Relaxed structures: P6/mmm ThIr5(10-10) on P-1 HfZrO4(101) [baddeleyite (-101)]

3 cells of ThIr5(10-10) on 2 of HfZrO4(101), with [1-210] along [010]; the film is strained by +3.7% and −1.7% in the plane and −0.9% along its normal. The learned potential PET-MAD placed the film on the substrate, for up to three pairs of terminations. DFT then relaxed up to 6 Å on each side of the interface, with the rest of the substrate held and the rest of the film rigid, and the same atoms of each slab alone.

The interface (20 Hf, 45 Ir, 80 O, 9 Th and 20 Zr atoms), relaxed in r2SCAN+rVV10:
174
Lattice="5.1936 0 0 0.0019 13.476 0 0 0 46.08" pbc="T T F"
O 3.058 5.844 6.602
O 3.059 12.582 6.602
O 3.867 2.094 7.503
Hf 2.816 4.057 7.529
O 3.868 8.832 7.503
Hf 2.817 10.795 7.529
O 1.419 2.438 7.708
O 1.42 9.175 7.708
Hf 2.558 0.579 7.911
Hf 2.559 7.317 7.911
O 1.662 5.322 8.542
O 1.663 12.06 8.542
O 4.304 4.267 8.771
O 4.305 11.005 8.771
Zr 5.082 2.293 9.205
Zr 5.083 9.031 9.205
O 3.954 0.296 9.415
O 3.955 7.034 9.415
O 1.316 0.764 9.731
O 1.317 7.502 9.731
Zr 0.256 5.556 9.955
Zr 0.257 12.294 9.955
O 0.926 3.598 10.491
O 0.927 10.336 10.491
O 3.525 2.464 10.694
O 3.526 9.202 10.694
Hf 2.854 0.568 11.321
Hf 2.855 7.306 11.321
O 3.876 5.305 11.483
O 3.877 12.043 11.483
O 1.389 5.781 11.748
O 1.39 12.519 11.748
Hf 2.434 3.766 11.853
Hf 2.435 10.504 11.853
O 1.78 1.837 12.495
O 1.781 8.575 12.495
O 4.367 0.728 12.685
O 4.368 7.466 12.685
Zr 5.013 5.521 13.331
Zr 5.015 12.259 13.331
O 3.96 3.54 13.47
O 3.961 10.278 13.47
O 1.311 4.016 13.713
O 1.312 10.754 13.713
Zr 0.258 2.035 13.853
Zr 0.259 8.773 13.853
O 0.903 0.089 14.498
O 0.904 6.827 14.498
O 3.492 5.718 14.689
O 3.493 12.456 14.689
Hf 2.841 3.766 15.301
Hf 2.842 10.504 15.301
O 3.875 1.782 15.448
O 3.876 8.52 15.448
O 1.383 2.268 15.703
O 1.383 9.006 15.703
Hf 2.417 0.285 15.851
Hf 2.418 7.023 15.851
O 1.767 5.07 16.463
O 1.768 11.808 16.463
O 4.354 3.961 16.654
O 4.355 10.699 16.654
Zr 5 2.016 17.299
Zr 5.001 8.754 17.299
O 3.946 0.034 17.438
O 3.947 6.772 17.438
O 1.298 0.511 17.681
O 1.299 7.249 17.681
Zr 0.245 5.267 17.821
Zr 0.246 12.005 17.821
O 0.891 3.322 18.466
O 0.892 10.06 18.466
O 3.478 2.213 18.657
O 3.479 8.951 18.657
Hf 2.828 0.261 19.269
Hf 2.829 6.998 19.269
O 3.863 5.015 19.416
O 3.864 11.753 19.416
O 1.37 5.501 19.671
O 1.371 12.239 19.671
Hf 2.404 3.517 19.819
Hf 2.405 10.255 19.819
O 1.754 1.565 20.431
O 1.755 8.303 20.431
O 4.341 0.456 20.622
O 4.342 7.194 20.622
Zr 5.009 5.257 21.28
Zr 5.003 12.005 21.278
O 3.933 3.284 21.422
O 3.923 10.039 21.416
O 1.278 10.482 21.632
O 1.292 3.742 21.652
Zr 0.239 1.759 21.804
Zr 0.227 8.5 21.771
O 0.961 6.582 22.373
O 0.965 13.325 22.366
O 3.635 5.408 22.805
O 3.655 12.149 22.851
Hf 2.784 10.227 23.241
Hf 2.808 3.468 23.252
O 3.856 8.244 23.339
O 3.844 1.522 23.386
O 1.325 2.017 23.689
O 1.31 8.749 23.651
Hf 2.411 6.75 23.835
Hf 2.379 0.017 23.855
O 1.598 11.538 24.247
O 1.634 4.817 24.28
O 4.007 3.613 24.906
O 3.948 10.241 24.902
Zr 5.035 8.429 25.198
Zr 4.994 1.713 25.314
O 3.902 6.662 25.451
Zr 5.185 11.805 25.509
O 3.771 13.373 25.512
O 1.199 0.179 25.585
Zr 0.111 5.055 25.59
O 1.28 6.986 25.559
O 0.939 3.229 26.398
O 0.879 9.813 26.352
Ir 4.868 6.578 27.781
Th 2.419 13.377 27.848
Ir 4.97 2.186 27.889
Ir 5.173 11.033 27.9
Th 2.188 8.696 28.005
Th 2.402 4.179 28.12
Ir 4.956 13.359 29.23
Ir 4.977 4.35 29.399
Ir 4.804 8.848 29.373
Ir 3.551 11.149 29.944
Ir 3.537 2.045 30.02
Ir 1.036 6.612 30.001
Ir 3.619 6.537 30.07
Ir 0.923 2.083 30.284
Ir 0.929 11.089 30.316
Ir 2.347 8.866 30.901
Ir 2.272 13.329 30.905
Ir 2.286 4.343 30.982
Ir 2.405 2.072 32.407
Th 4.854 4.303 32.438
Ir 2.388 6.606 32.367
Th 4.891 8.734 32.411
Ir 2.443 11.078 32.394
Th 4.85 13.252 32.394
Ir 2.246 4.352 33.929
Ir 2.247 8.844 33.929
Ir 2.248 13.336 33.929
Ir 0.823 2.119 34.476
Ir 0.824 6.612 34.476
Ir 0.824 11.104 34.476
Ir 3.419 2.11 34.89
Ir 3.42 6.602 34.89
Ir 3.42 11.094 34.89
Ir 4.871 4.39 35.428
Ir 4.871 8.882 35.428
Ir 4.872 13.374 35.428
Ir 5.007 2.204 36.928
Th 2.283 4.129 36.885
Ir 5.008 6.696 36.928
Th 2.283 8.621 36.885
Ir 5.008 11.188 36.928
Th 2.284 13.113 36.885
Ir 1.132 1.403 39.042
Ir 3.674 1.397 39.007
Ir 1.133 5.895 39.042
Ir 3.674 5.889 39.007
Ir 1.134 10.386 39.042
Ir 3.675 10.381 39.007
Ir 5.002 3.667 39.116
Ir 5.003 8.159 39.116
Ir 5.004 12.651 39.116
Ir 2.415 3.657 39.648
Ir 2.416 8.149 39.648
Ir 2.417 12.641 39.648

The strained slab of P6/mmm ThIr5(10-10) alone (45 Ir and 9 Th atoms), relaxed in r2SCAN+rVV10:
54
Lattice="5.1936 0 0 0.0019 13.476 0 0 0 25.6" pbc="T T F"
Ir 0.091 2.121 6.821
Ir 0.087 6.614 6.821
Ir 0.09 11.104 6.821
Th 2.497 4.383 7.123
Th 2.494 8.878 7.123
Th 2.498 13.371 7.123
Ir 5.098 4.365 8.28
Ir 5.094 8.857 8.281
Ir 5.099 13.349 8.28
Ir 1.244 2.118 9.134
Ir 3.87 2.119 9.051
Ir 1.246 6.611 9.132
Ir 3.872 6.61 9.053
Ir 1.246 11.101 9.133
Ir 3.872 11.104 9.052
Ir 2.538 4.366 9.914
Ir 2.541 8.858 9.914
Ir 2.539 13.35 9.914
Ir 2.622 2.12 11.362
Th 5.109 4.359 11.436
Ir 2.621 6.612 11.362
Th 5.111 8.849 11.436
Ir 2.623 11.104 11.362
Th 5.11 13.341 11.436
Ir 2.494 4.374 12.923
Ir 2.495 8.866 12.923
Ir 2.495 13.358 12.923
Ir 1.071 2.141 13.47
Ir 1.072 6.633 13.47
Ir 1.072 11.125 13.47
Ir 3.667 2.131 13.884
Ir 3.668 6.623 13.884
Ir 3.668 11.115 13.884
Ir 5.119 4.411 14.422
Ir 5.119 8.903 14.422
Ir 5.12 13.395 14.422
Ir 0.061 2.225 15.921
Th 2.531 4.15 15.879
Ir 0.062 6.717 15.921
Th 2.531 8.642 15.879
Ir 0.063 11.209 15.921
Th 2.532 13.134 15.879
Ir 1.38 1.424 18.036
Ir 3.922 1.419 18.001
Ir 1.381 5.916 18.036
Ir 3.922 5.91 18.001
Ir 1.382 10.408 18.036
Ir 3.923 10.402 18.001
Ir 0.057 3.688 18.11
Ir 0.058 8.18 18.11
Ir 0.058 12.672 18.11
Ir 2.663 3.678 18.642
Ir 2.664 8.17 18.642
Ir 2.665 12.662 18.642

The interface (20 Hf, 45 Ir, 80 O, 9 Th and 20 Zr atoms), relaxed in r2SCAN+rVV10:
174
Lattice="5.1936 0 0 0.0019 13.476 0 0 0 46.08" pbc="T T F"
O 3.058 5.844 6.676
O 3.059 12.582 6.676
O 3.867 2.094 7.577
Hf 2.816 4.057 7.603
O 3.868 8.832 7.577
Hf 2.817 10.795 7.603
O 1.419 2.438 7.783
O 1.42 9.175 7.783
Hf 2.558 0.579 7.985
Hf 2.559 7.317 7.985
O 1.662 5.322 8.616
O 1.663 12.06 8.616
O 4.304 4.267 8.845
O 4.305 11.005 8.845
Zr 5.082 2.293 9.279
Zr 5.083 9.031 9.279
O 3.954 0.296 9.489
O 3.955 7.034 9.489
O 1.316 0.764 9.806
O 1.317 7.502 9.806
Zr 0.256 5.556 10.03
Zr 0.257 12.294 10.03
O 0.926 3.598 10.565
O 0.927 10.336 10.565
O 3.525 2.464 10.769
O 3.526 9.202 10.769
Hf 2.854 0.568 11.395
Hf 2.855 7.306 11.395
O 3.876 5.305 11.558
O 3.877 12.043 11.558
O 1.389 5.781 11.822
O 1.39 12.519 11.822
Hf 2.434 3.766 11.928
Hf 2.435 10.504 11.928
O 1.78 1.837 12.569
O 1.781 8.575 12.569
O 4.367 0.728 12.76
O 4.368 7.466 12.76
Zr 5.013 5.521 13.405
Zr 5.015 12.259 13.405
O 3.96 3.54 13.545
O 3.961 10.278 13.545
O 1.311 4.016 13.788
O 1.312 10.754 13.788
Zr 0.258 2.035 13.928
Zr 0.259 8.773 13.928
O 0.903 0.089 14.573
O 0.904 6.827 14.573
O 3.492 5.718 14.764
O 3.493 12.456 14.764
Hf 2.841 3.766 15.375
Hf 2.842 10.504 15.375
O 3.875 1.782 15.523
O 3.876 8.52 15.523
O 1.383 2.268 15.778
O 1.383 9.006 15.778
Hf 2.417 0.285 15.926
Hf 2.418 7.023 15.926
O 1.767 5.07 16.537
O 1.768 11.808 16.537
O 4.354 3.961 16.728
O 4.355 10.699 16.728
Zr 5 2.016 17.373
Zr 5.001 8.754 17.373
O 3.946 0.034 17.513
O 3.947 6.772 17.513
O 1.298 0.511 17.756
O 1.299 7.249 17.756
Zr 0.245 5.267 17.896
Zr 0.246 12.005 17.896
O 0.891 3.322 18.541
O 0.892 10.06 18.541
O 3.478 2.213 18.732
O 3.479 8.951 18.732
Hf 2.828 0.261 19.343
Hf 2.829 6.998 19.343
O 3.863 5.015 19.491
O 3.864 11.753 19.491
O 1.37 5.501 19.746
O 1.371 12.239 19.746
Hf 2.404 3.517 19.894
Hf 2.405 10.255 19.894
O 1.754 1.565 20.506
O 1.755 8.303 20.506
O 4.341 0.456 20.696
O 4.342 7.194 20.696
Zr 5.004 5.25 21.342
Zr 4.998 11.997 21.355
O 3.933 3.289 21.497
O 3.924 10.005 21.506
O 1.295 3.745 21.729
O 1.281 10.475 21.721
Zr 0.237 1.754 21.86
Zr 0.232 8.508 21.854
O 0.937 6.574 22.454
O 0.911 13.313 22.466
O 3.569 5.429 22.808
O 3.506 12.158 22.753
Hf 2.815 3.493 23.338
Hf 2.797 10.245 23.345
O 3.836 1.565 23.458
O 3.854 8.272 23.489
O 1.314 1.988 23.727
O 1.313 8.731 23.718
Hf 2.412 0.01 23.913
Hf 2.403 6.756 23.858
O 1.643 4.838 24.366
O 1.615 11.568 24.364
O 4.163 3.635 24.906
O 4.15 10.388 24.896
Zr 4.997 1.68 25.313
Zr 5.004 8.502 25.332
O 3.991 13.267 25.305
O 3.946 6.562 25.494
O 1.281 0.237 25.684
O 1.302 6.972 25.678
Zr 0.248 4.99 25.814
Zr 0.212 11.803 25.812
O 1.09 3.038 26.206
O 1.124 9.802 26.19
Ir 2.72 7.11 27.221
Ir 2.469 2.655 27.605
Ir 1 0.367 27.903
Ir 2.399 11.572 27.986
Ir 1.113 9.1 28.083
Ir 3.677 9.342 28.158
Ir 3.578 0.408 28.26
Ir 3.729 4.884 28.281
Ir 1.266 5.021 28.378
Ir 4.98 11.578 28.642
Ir 4.923 2.656 28.655
Ir 4.838 7.104 28.933
Ir 5.131 0.345 30.34
Th 2.388 2.446 30.438
Th 2.378 7.177 30.428
Ir 5.059 9.408 30.363
Ir 5.057 4.72 30.467
Th 2.299 11.622 30.606
Ir 5 7.069 31.809
Ir 4.964 2.547 31.945
Ir 4.907 11.583 31.932
Ir 3.54 0.341 32.498
Ir 3.541 4.833 32.498
Ir 3.541 9.325 32.498
Ir 0.943 0.331 32.912
Ir 0.943 4.823 32.912
Ir 0.944 9.315 32.912
Ir 2.372 2.572 33.453
Ir 2.372 7.065 33.453
Ir 2.373 11.556 33.453
Th 4.967 2.604 34.923
Th 4.968 7.096 34.923
Th 4.969 11.588 34.923
Ir 2.594 0.329 34.966
Ir 2.594 4.821 34.966
Ir 2.595 9.313 34.966
Ir 2.392 2.572 36.409
Ir 2.393 7.064 36.409
Ir 2.393 11.556 36.409
Ir 0.912 0.34 36.967
Ir 0.912 4.832 36.967
Ir 0.913 9.324 36.967
Ir 3.524 0.329 37.473
Ir 3.524 4.821 37.473
Ir 3.525 9.313 37.473
Ir 4.936 2.571 38.042
Ir 4.937 7.063 38.042
Ir 4.937 11.555 38.042
Th 2.308 2.604 39.252
Th 2.308 7.096 39.252
Th 2.309 11.588 39.252
Ir 0.133 0.325 39.423
Ir 0.133 4.817 39.423
Ir 0.134 9.309 39.423

The strained slab of P6/mmm ThIr5(10-10) alone (45 Ir and 9 Th atoms), relaxed in r2SCAN+rVV10:
54
Lattice="5.1936 0 0 0.0019 13.476 0 0 0 25.6" pbc="T T F"
Ir 2.463 1.818 6.947
Ir 2.464 6.31 6.947
Ir 2.464 10.802 6.947
Ir 5.051 1.85 7.422
Ir 5.054 6.343 7.423
Ir 5.054 10.835 7.422
Ir 1.178 4.103 7.545
Ir 3.744 4.088 7.546
Ir 1.18 8.597 7.545
Ir 3.746 8.578 7.546
Ir 1.18 13.089 7.545
Ir 3.746 13.07 7.546
Ir 5.058 0.399 9.658
Th 2.374 2.373 9.68
Ir 5.06 4.891 9.658
Th 2.375 6.865 9.68
Ir 5.06 9.383 9.658
Th 2.375 11.357 9.68
Ir 4.956 2.602 11.149
Ir 4.957 7.094 11.149
Ir 4.958 11.586 11.149
Ir 3.526 0.328 11.721
Ir 3.527 4.82 11.721
Ir 3.527 9.312 11.721
Ir 0.929 0.319 12.135
Ir 0.929 4.811 12.135
Ir 0.93 9.303 12.135
Ir 2.358 2.56 12.677
Ir 2.358 7.052 12.677
Ir 2.359 11.544 12.677
Th 4.954 2.592 14.146
Th 4.954 7.084 14.146
Th 4.955 11.576 14.146
Ir 2.58 0.317 14.189
Ir 2.581 4.809 14.189
Ir 2.581 9.3 14.189
Ir 2.378 2.56 15.633
Ir 2.379 7.052 15.633
Ir 2.38 11.544 15.633
Ir 0.898 0.328 16.191
Ir 0.899 4.82 16.191
Ir 0.899 9.312 16.191
Ir 3.51 0.317 16.696
Ir 3.511 4.809 16.696
Ir 3.511 9.301 16.696
Ir 4.922 2.559 17.265
Ir 4.923 7.051 17.265
Ir 4.924 11.543 17.265
Th 2.294 2.592 18.475
Th 2.295 7.084 18.475
Th 2.295 11.576 18.475
Ir 0.119 0.313 18.646
Ir 0.12 4.805 18.646
Ir 0.12 9.297 18.646
